Relaxed crystal structures

Ba24CoSn7O40 (I-4), relaxed in r2SCAN:
{"group": "I-4", "cell": {"a": 10.561, "c": 24.424}, "sites": [["Ba", "8g", 0.0002, 0.1912, 0.3758], ["Ba", "8g", 0.0013, 0.3094, 0.6242], ["Ba", "8g", 0.0009, 0.6915, 0.1251], ["Ba", "8g", 0.0022, 0.1873, 0.8771], ["Ba", "8g", 0.2404, 0.2423, 0.0019], ["Ba", "8g", 0.2477, 0.7489, 0.7486], ["Co", "2a", 0, 0, 0], ["Sn", "2b", 0, 0, 0.5], ["Sn", "2c", 0, 0.5, 0.25], ["Sn", "2d", 0, 0.5, 0.75], ["Sn", "4e", 0, 0, 0.2501], ["Sn", "4f", 0, 0.5, 0.0003], ["O", "8g", 0.0196, 0.1328, 0.0456], ["O", "8g", 0.037, 0.361, 0.8006], ["O", "8g", 0.0375, 0.8611, 0.6995], ["O", "8g", 0.0377, 0.6384, 0.9498], ["O", "8g", 0.0414, 0.3621, 0.3003], ["O", "8g", 0.0409, 0.8622, 0.1997], ["O", "8g", 0.0436, 0.6364, 0.4493], ["O", "8g", 0.0465, 0.1374, 0.5499], ["O", "8g", 0.2447, 0.2468, 0.1465], ["O", "8g", 0.2482, 0.7509, 0.602]]}

Ba24MnSn7O40 (I-4), relaxed in r2SCAN:
{"group": "I-4", "cell": {"a": 10.561, "c": 24.46}, "sites": [["Ba", "8g", 0.0006, 0.1917, 0.3758], ["Ba", "8g", 0.0009, 0.6929, 0.1251], ["Ba", "8g", 0.002, 0.3092, 0.6241], ["Ba", "8g", 0.0037, 0.187, 0.8769], ["Ba", "8g", 0.2403, 0.2432, 0.0023], ["Ba", "8g", 0.2474, 0.7492, 0.7489], ["Mn", "2a", 0, 0, 0], ["Sn", "2b", 0, 0, 0.5], ["Sn", "2c", 0, 0.5, 0.25], ["Sn", "2d", 0, 0.5, 0.75], ["Sn", "4e", 0, 0, 0.2505], ["Sn", "4f", 0, 0.5, 0.0006], ["O", "8g", 0.0183, 0.1233, 0.049], ["O", "8g", 0.0385, 0.3615, 0.8006], ["O", "8g", 0.0377, 0.6393, 0.9506], ["O", "8g", 0.0375, 0.861, 0.6992], ["O", "8g", 0.0409, 0.8617, 0.2005], ["O", "8g", 0.0428, 0.3627, 0.3004], ["O", "8g", 0.0455, 0.6358, 0.4491], ["O", "8g", 0.0479, 0.1373, 0.5497], ["O", "8g", 0.2448, 0.2469, 0.1465], ["O", "8g", 0.2476, 0.7523, 0.601]]}

Ba24RhSn7O40 (I-4), relaxed in r2SCAN:
{"group": "I-4", "cell": {"a": 10.558, "c": 24.595}, "sites": [["Ba", "8g", 0.0014, 0.1919, 0.376], ["Ba", "8g", 0.0006, 0.3079, 0.1264], ["Ba", "8g", 0.0032, 0.3084, 0.6239], ["Ba", "8g", 0.0056, 0.1888, 0.8755], ["Ba", "8g", 0.2395, 0.2431, 0.0023], ["Ba", "8g", 0.2476, 0.7503, 0.749], ["Rh", "2a", 0, 0, 0], ["Sn", "2b", 0, 0, 0.5], ["Sn", "2c", 0, 0.5, 0.25], ["Sn", "2d", 0, 0.5, 0.75], ["Sn", "4e", 0, 0, 0.2511], ["Sn", "4f", 0, 0.5, 0.0009], ["O", "8g", 0.0197, 0.1244, 0.0551], ["O", "8g", 0.0369, 0.6403, 0.9514], ["O", "8g", 0.0383, 0.8611, 0.6989], ["O", "8g", 0.0408, 0.3626, 0.3004], ["O", "8g", 0.041, 0.8612, 0.2015], ["O", "8g", 0.0418, 0.3626, 0.8003], ["O", "8g", 0.0467, 0.6354, 0.449], ["O", "8g", 0.0497, 0.137, 0.5493], ["O", "8g", 0.2461, 0.2463, 0.1472], ["O", "8g", 0.2462, 0.2469, 0.3994]]}

Ba24Sn7OsO40 (I-4), no spin, relaxed in r2SCAN:
{"group": "I-4", "cell": {"a": 10.561, "c": 24.643}, "sites": [["Ba", "8g", 0.0012, 0.1925, 0.3762], ["Ba", "8g", 0.0027, 0.3074, 0.6236], ["Ba", "8g", -0.0002, 0.6926, 0.1264], ["Ba", "8g", 0.0049, 0.1909, 0.8741], ["Ba", "8g", 0.238, 0.2419, 0.0022], ["Ba", "8g", 0.2483, 0.7513, 0.7489], ["Os", "2a", 0, 0, 0], ["Sn", "2b", 0, 0, 0.5], ["Sn", "2c", 0, 0.5, 0.25], ["Sn", "2d", 0, 0.5, 0.75], ["Sn", "4e", 0, 0, 0.2514], ["Sn", "4f", 0, 0.5, 0.0008], ["O", "8g", 0.0186, 0.1234, 0.0551], ["O", "8g", 0.0444, 0.3634, 0.8001], ["O", "8g", 0.039, 0.8614, 0.6988], ["O", "8g", 0.0363, 0.6406, 0.9513], ["O", "8g", 0.04, 0.3626, 0.3004], ["O", "8g", 0.0411, 0.8615, 0.2017], ["O", "8g", 0.0475, 0.6349, 0.449], ["O", "8g", 0.0506, 0.1366, 0.5493], ["O", "8g", 0.2463, 0.2453, 0.1476], ["O", "8g", 0.2467, 0.7542, 0.6007]]}

Ba24RhSn7O40 (I-4), relaxed in r2SCANh:
{"group": "I-4", "cell": {"a": 10.548, "c": 24.527}, "sites": [["Ba", "8g", 0.0014, 0.1923, 0.376], ["Ba", "8g", 0.0006, 0.3075, 0.1263], ["Ba", "8g", 0.0032, 0.308, 0.624], ["Ba", "8g", 0.0056, 0.1892, 0.8755], ["Ba", "8g", 0.24, 0.2435, 0.0025], ["Ba", "8g", 0.2477, 0.7503, 0.7488], ["Rh", "2a", 0, 0, 0], ["Sn", "2b", 0, 0, 0.5], ["Sn", "2c", 0, 0.5, 0.25], ["Sn", "2d", 0, 0.5, 0.75], ["Sn", "4e", 0, 0, 0.2511], ["Sn", "4f", 0, 0.5, 0.0009], ["O", "8g", 0.0203, 0.1241, 0.0549], ["O", "8g", 0.0375, 0.6398, 0.9515], ["O", "8g", 0.0387, 0.8617, 0.699], ["O", "8g", 0.0412, 0.3631, 0.3003], ["O", "8g", 0.0413, 0.8617, 0.2016], ["O", "8g", 0.042, 0.3631, 0.8002], ["O", "8g", 0.0467, 0.6351, 0.4491], ["O", "8g", 0.0497, 0.1365, 0.5493], ["O", "8g", 0.2461, 0.2464, 0.1472], ["O", "8g", 0.2463, 0.2468, 0.3995]]}

Ba24FeSn7O40 (C2), relaxed in r2SCAN:
{"group": "C2", "cell": {"a": 14.927, "b": 24.435, "c": 10.545, "beta": 134.77}, "sites": [["Ba", "4c", 0.0005, 0, 0.1912], ["Ba", "4c", 0.0012, 0.7493, 0.3073], ["Ba", "4c", 0.0029, 0.2492, 0.3117], ["Ba", "4c", 0.0033, 0.5021, 0.1898], ["Ba", "4c", 0.1889, 0.7482, 0.1853], ["Ba", "4c", 0.1908, 0.5007, 0.6925], ["Ba", "4c", 0.192, 0.9993, 0.6892], ["Ba", "4c", 0.1928, 0.2486, 0.1921], ["Ba", "4c", 0.2416, 0.6256, 0.4818], ["Ba", "4c", 0.2465, 0.6215, 0.0062], ["Ba", "4c", 0.2485, 0.3742, 0.9979], ["Ba", "4c", 0.2491, 0.377, 0.5024], ["Fe", "2a", 0, 0.6252, 0], ["Sn", "2a", 0, 0.1249, 0], ["Sn", "2a", 0, 0.3742, 0], ["Sn", "2a", 0, 0.8748, 0], ["Sn", "2b", 0, 0.1244, 0.5], ["Sn", "2b", 0, 0.3752, 0.5], ["Sn", "2b", 0, 0.6253, 0.5], ["Sn", "2b", 0, 0.8742, 0.5], ["O", "4c", 0.0364, 0.6729, 0.1595], ["O", "4c", 0.0377, 0.4259, 0.3989], ["O", "4c", 0.0399, 0.5756, 0.6794], ["O", "4c", 0.0399, 0.8248, 0.9012], ["O", "4c", 0.0423, 0.0736, 0.6785], ["O", "4c", 0.0419, 0.3241, 0.9036], ["O", "4c", 0.0421, 0.9248, 0.4046], ["O", "4c", 0.0457, 0.1746, 0.1836], ["O", "4c", 0.1283, 0.5774, 0.1273], ["O", "4c", 0.1356, 0.6752, 0.5879], ["O", "4c", 0.1366, 0.075, 0.0883], ["O", "4c", 0.1372, 0.4244, 0.1794], ["O", "4c", 0.1366, 0.8239, 0.6804], ["O", "4c", 0.1382, 0.1748, 0.602], ["O", "4c", 0.1379, 0.3246, 0.6771], ["O", "4c", 0.1391, 0.9253, 0.1727], ["O", "4c", 0.2463, 0.4793, 0.0048], ["O", "4c", 0.2473, 0.0212, 0.4914], ["O", "4c", 0.248, 0.7242, 0.9967], ["O", "4c", 0.2483, 0.7725, 0.4962]]}

Ba24CrSn7O40 (I-4), relaxed in r2SCAN:
{"group": "I-4", "cell": {"a": 10.574, "c": 24.417}, "sites": [["Ba", "8g", 0.0002, 0.1919, 0.3757], ["Ba", "8g", 0.0007, 0.6912, 0.6242], ["Ba", "8g", 0.0016, 0.307, 0.1245], ["Ba", "8g", 0.0015, 0.8115, 0.8765], ["Ba", "8g", 0.2415, 0.7568, 0.002], ["Ba", "8g", 0.248, 0.2507, 0.7484], ["Cr", "2a", 0, 0, 0], ["Sn", "2b", 0, 0, 0.5], ["Sn", "2c", 0, 0.5, 0.25], ["Sn", "2d", 0, 0.5, 0.75], ["Sn", "4e", 0, 0, 0.2501], ["Sn", "4f", 0, 0.5, 0.0001], ["O", "8g", 0.0204, 0.8696, 0.045], ["O", "8g", 0.0381, 0.1385, 0.6995], ["O", "8g", 0.0381, 0.6386, 0.8006], ["O", "8g", 0.0387, 0.3621, 0.9496], ["O", "8g", 0.0412, 0.1375, 0.1997], ["O", "8g", 0.043, 0.6372, 0.3004], ["O", "8g", 0.044, 0.3639, 0.4494], ["O", "8g", 0.0467, 0.8629, 0.5499], ["O", "8g", 0.2445, 0.7529, 0.1467], ["O", "8g", 0.2477, 0.2488, 0.6018]]}

Ba24Sn7RuO40 (C2), relaxed in r2SCAN:
{"group": "C2", "cell": {"a": 14.923, "b": 24.572, "c": 10.542, "beta": 134.64}, "sites": [["Ba", "4c", 0.0006, 0, 0.3096], ["Ba", "4c", 0.0029, 0.5002, 0.691], ["Ba", "4c", 0.0056, 0.7505, 0.8117], ["Ba", "4c", 0.0075, 0.2492, 0.8149], ["Ba", "4c", 0.1914, 0.9977, 0.1881], ["Ba", "4c", 0.1921, 0.501, 0.1933], ["Ba", "4c", 0.192, 0.7498, 0.6824], ["Ba", "4c", 0.1941, 0.2477, 0.6895], ["Ba", "4c", 0.2424, 0.6252, 0.984], ["Ba", "4c", 0.2447, 0.6205, 0.5074], ["Ba", "4c", 0.2493, 0.3744, 0.5003], ["Ba", "4c", 0.2492, 0.8771, 0.9959], ["Sn", "2a", 0, 0.1238, 0], ["Sn", "2a", 0, 0.3752, 0], ["Sn", "2a", 0, 0.6254, 0], ["Sn", "2a", 0, 0.8738, 0], ["Sn", "2b", 0, 0.1248, 0.5], ["Sn", "2b", 0, 0.373, 0.5], ["Sn", "2b", 0, 0.8754, 0.5], ["Ru", "2b", 0, 0.625, 0.5], ["O", "4c", 0.0391, 0.576, 0.1793], ["O", "4c", 0.0401, 0.8259, 0.4004], ["O", "4c", 0.0399, 0.9244, 0.9021], ["O", "4c", 0.0428, 0.4256, 0.9055], ["O", "4c", 0.0432, 0.6792, 0.6614], ["O", "4c", 0.045, 0.0731, 0.1801], ["O", "4c", 0.0446, 0.3234, 0.4066], ["O", "4c", 0.0484, 0.1744, 0.6853], ["O", "4c", 0.124, 0.57, 0.6306], ["O", "4c", 0.1346, 0.675, 0.084], ["O", "4c", 0.1364, 0.0755, 0.586], ["O", "4c", 0.1357, 0.3249, 0.1799], ["O", "4c", 0.1364, 0.8236, 0.1783], ["O", "4c", 0.1372, 0.4229, 0.68], ["O", "4c", 0.1391, 0.1736, 0.1024], ["O", "4c", 0.1387, 0.9256, 0.6723], ["O", "4c", 0.2434, 0.0215, 0.986], ["O", "4c", 0.2454, 0.4787, 0.5036], ["O", "4c", 0.2459, 0.7227, 0.4929], ["O", "4c", 0.2492, 0.2735, 0.0021]]}

Ba24FeSn7O40 (C2), relaxed in r2SCANh:
{"group": "C2", "cell": {"a": 14.914, "b": 24.371, "c": 10.533, "beta": 134.77}, "sites": [["Ba", "4c", 0.0004, 0, 0.1915], ["Ba", "4c", 0.0012, 0.7494, 0.3069], ["Ba", "4c", 0.003, 0.2493, 0.3113], ["Ba", "4c", 0.0033, 0.5021, 0.1902], ["Ba", "4c", 0.1894, 0.7483, 0.1857], ["Ba", "4c", 0.1912, 0.5008, 0.693], ["Ba", "4c", 0.1924, 0.9994, 0.6895], ["Ba", "4c", 0.1933, 0.2486, 0.1926], ["Ba", "4c", 0.2418, 0.6258, 0.4821], ["Ba", "4c", 0.2468, 0.6213, 0.0061], ["Ba", "4c", 0.2485, 0.3741, 0.9979], ["Ba", "4c", 0.2491, 0.3773, 0.5024], ["Fe", "2a", 0, 0.6253, 0], ["Sn", "2a", 0, 0.1249, 0], ["Sn", "2a", 0, 0.3742, 0], ["Sn", "2a", 0, 0.8748, 0], ["Sn", "2b", 0, 0.1244, 0.5], ["Sn", "2b", 0, 0.3752, 0.5], ["Sn", "2b", 0, 0.6254, 0.5], ["Sn", "2b", 0, 0.8742, 0.5], ["O", "4c", 0.0366, 0.6728, 0.1594], ["O", "4c", 0.0381, 0.4258, 0.3998], ["O", "4c", 0.0403, 0.5757, 0.6794], ["O", "4c", 0.0404, 0.8249, 0.9021], ["O", "4c", 0.0423, 0.3242, 0.9045], ["O", "4c", 0.0426, 0.0738, 0.6783], ["O", "4c", 0.0426, 0.9247, 0.4055], ["O", "4c", 0.046, 0.1746, 0.1834], ["O", "4c", 0.128, 0.5776, 0.1264], ["O", "4c", 0.1351, 0.6751, 0.5872], ["O", "4c", 0.1361, 0.0752, 0.0876], ["O", "4c", 0.136, 0.8241, 0.6802], ["O", "4c", 0.1374, 0.3248, 0.6769], ["O", "4c", 0.1367, 0.4244, 0.1792], ["O", "4c", 0.1377, 0.1748, 0.6009], ["O", "4c", 0.1386, 0.9252, 0.1726], ["O", "4c", 0.2463, 0.4793, 0.0047], ["O", "4c", 0.2472, 0.0213, 0.4913], ["O", "4c", 0.2482, 0.7242, 0.9968], ["O", "4c", 0.2483, 0.7727, 0.4961]]}
